Relaxed point defects in Cu2CdSiSe3S (Cm)

Each is one defect in a periodic cell, named by the atoms that it adds and removes. Nearby atoms may have rearranged, and its site needn't be the most stable one. Unless it was free, the lattice is the bulk crystal's, which may come from another functional.

As in place of one Se atom (AsCd6Cu12S6Se17Si6, charge +1), loosely relaxed in r2SCAN:
48
Lattice="3.9369 -8.0218 -5.3689 4.0592 -8.0218 5.3628 -7.9961 -8.0218 0.0061" pbc="T T T"
S 3.81 -8.227 -4.334
S -0.392 -12.068 -4.141
Se -4.093 -12.56 -3.661
Si 2.182 -7.916 -2.97
Cd -2.072 -16.082 -2.863
Cd 1.842 -11.874 -2.797
Si -1.983 -12.231 -2.67
Cd 0.955 -4.023 -2.029
As 2.721 -5.869 -1.851
Se -2.047 -18.291 -1.359
Se 2.092 -14.168 -1.426
Se -1.986 -10.342 -1.368
Se 2.036 -9.613 -1.38
Se -2.008 -5.83 -1.419
Se 2.019 -17.774 -1.3
Se 6.069 -13.828 -1.309
Se -5.846 -9.765 -1.347
Se -1.751 -13.988 -1.244
Cu -0.112 -17.515 -0.326
Cu 0.037 -2.079 -0.247
Cu 0.009 -9.891 -0.094
Cu 0.107 -22.272 -0.014
Cu -3.833 -13.972 -0.002
Cu 4.03 -13.886 -0.011
Cu 3.948 -10.097 0.001
Cu -3.99 -5.918 0
Cu 3.979 -18.146 0.078
Cu 0.225 -14.2 0.074
Cu -3.92 -10.168 0.051
Cu -0.36 -6.033 0.269
Se 4.315 -15.995 1.145
Se 0.168 -12.017 1.116
Se -3.725 -16.042 1.206
S -4.187 -12.067 1.228
S 3.664 -12.001 1.184
Se -3.694 -8.026 1.164
S -0.183 -8.046 1.208
Se 0.279 -4.007 1.224
S -0.148 -16.043 1.314
Si 1.959 -12.031 2.492
Cd 2.088 -16.137 2.579
Si -1.897 -16.008 2.6
Si -5.849 -12.07 2.6
Cd -2.035 -11.944 2.593
Si -1.887 -7.979 2.569
Cd 1.999 -7.989 2.602
Se -1.896 -14.18 3.984
Se 1.987 -10.283 3.985

As in place of one Se atom (AsCd6Cu12S6Se17Si6, atomic moments summing to 0.8 μB), relaxed in r2SCAN:
48
Lattice="3.9369 -8.0218 -5.3689 4.0592 -8.0218 5.3628 -7.9961 -8.0218 0.0061" pbc="T T T"
S -0.24 -12.073 -4.106
S 3.75 -8.032 -4.112
Cd -1.929 -16.02 -2.863
Si -1.955 -12.061 -2.772
Si 2.05 -8.027 -2.787
Cd 1.965 -12.029 -2.75
Se 2.004 -14.27 -1.355
Se -1.985 -10.259 -1.359
Se 2.001 -6.224 -1.364
Se -1.994 -18.249 -1.344
Se 2.025 -17.822 -1.319
Se -1.991 -13.835 -1.314
Se 6.015 -13.818 -1.327
Se -5.993 -9.807 -1.345
Se 2.019 -9.804 -1.323
Se -1.976 -5.788 -1.335
Cu 0.001 -22.186 0.007
Cu 4.012 -18.19 0.018
Cu -0.006 -17.945 -0.001
Cu 0.006 -14.147 0.004
Cu -4.015 -13.915 0.004
Cu 3.984 -13.936 -0.009
Cu -4.008 -10.144 0.005
Cu 4.01 -10.128 0.001
Cu -0.013 -9.911 0.001
Cu 0.003 -6.137 0.007
Cu -4.018 -5.93 -0.019
Cu -0.009 -1.889 0.005
As -3.738 -8.035 1.075
Se 0.293 -20.065 1.178
S -0.2 -16.052 1.24
Se 4.274 -16.058 1.184
Se -3.734 -16.033 1.191
Se 0.279 -12.032 1.186
S 3.797 -12.038 1.222
S -0.178 -8.031 1.243
Se 0.279 -4.01 1.186
S -4.208 -12.038 1.255
Si -1.944 -8.03 2.538
Si -1.902 -16.036 2.572
Cd 1.996 -16.029 2.593
Si -5.911 -12.018 2.609
Cd -1.99 -11.978 2.584
Si 2.106 -12.023 2.574
Cd 6.01 -12.02 2.551
Cd 1.988 -7.998 2.587
Se -1.949 -14.24 3.99
Se 2.075 -10.239 4.011

As in place of one Se atom (AsCd6Cu12S6Se17Si6, charge -1), relaxed in r2SCAN:
48
Lattice="3.9369 -8.0218 -5.3689 4.0592 -8.0218 5.3628 -7.9961 -8.0218 0.0061" pbc="T T T"
S 3.709 -8.05 -4.155
S -0.256 -12.038 -4.143
Cd -2.122 -16.006 -2.799
Si -1.96 -12.029 -2.8
Cd 1.936 -12.004 -2.777
Si 2.037 -7.944 -2.724
Cd 1.929 -4.149 -2.716
Se -1.995 -18.248 -1.363
Se 2.013 -14.258 -1.369
Se 6.012 -13.82 -1.353
Se -1.99 -10.232 -1.371
Se -5.983 -9.842 -1.354
Se 2.014 -17.835 -1.315
Se -1.957 -13.809 -1.335
Se 2.003 -9.823 -1.335
Se -2.003 -5.782 -1.326
As 2.015 -6.228 -1.25
Cu -0.01 -22.186 0.004
Cu 4.02 -18.149 -0.001
Cu -0.025 -17.936 0.001
Cu 0.023 -14.139 0.005
Cu -4.012 -13.9 -0.041
Cu 3.992 -13.93 0
Cu -4.008 -10.144 -0.005
Cu 3.989 -10.114 -0.002
Cu -0.014 -9.922 0.001
Cu 0.013 -6.166 -0.043
Cu -4.023 -5.919 0.008
Cu -0.014 -1.917 -0.011
Se 0.287 -20.054 1.165
Se -3.693 -16.021 1.172
S -0.189 -16.046 1.235
Se 4.287 -16.045 1.173
Se 0.256 -12.035 1.197
S 3.779 -12.027 1.214
Se -3.751 -8.038 1.2
S -0.242 -8.032 1.236
Se 0.264 -4.027 1.189
S -4.189 -12.028 1.256
Cd 1.999 -7.98 2.509
Si -1.892 -16.067 2.587
Cd 2.034 -16.002 2.564
Si -5.905 -12.021 2.58
Cd -2.007 -12.02 2.606
Si 2.1 -12.026 2.568
Si -1.921 -8.039 2.59
Se -1.933 -14.269 4.014
Se 2.069 -10.217 3.976
